Relaxed crystal structures

AgNbO3 (C2/c), relaxed in r2SCAN:
{"group": "C2/c", "cell": {"a": 10.494, "b": 10.243, "c": 6.613, "beta": 117.51}, "sites": [["Ag", "4e", 0, 0.9135, 0.25], ["Ag", "4e", 0, 0.2012, 0.25], ["Nb", "8f", 0.3461, 0.08, 0.2889], ["O", "8f", 0.154, 0.0674, 0.141], ["O", "8f", 0.3822, 0.2462, 0.3827], ["O", "8f", 0.3957, 0.0427, 0.0422]]}

AgNbO3 (I41), relaxed in r2SCAN:
{"group": "I4_1", "cell": {"a": 7.946, "c": 9.901}, "sites": [["Ag", "8b", 0.6878, 0.6173, 0.394], ["Nb", "8b", 0.6166, 0.3388, 0.1153], ["O", "8b", 0.6485, 0.364, 0.3159], ["O", "8b", 0.6202, 0.6098, 0.1235], ["O", "8b", 0.6119, 0.358, 0.9122]]}
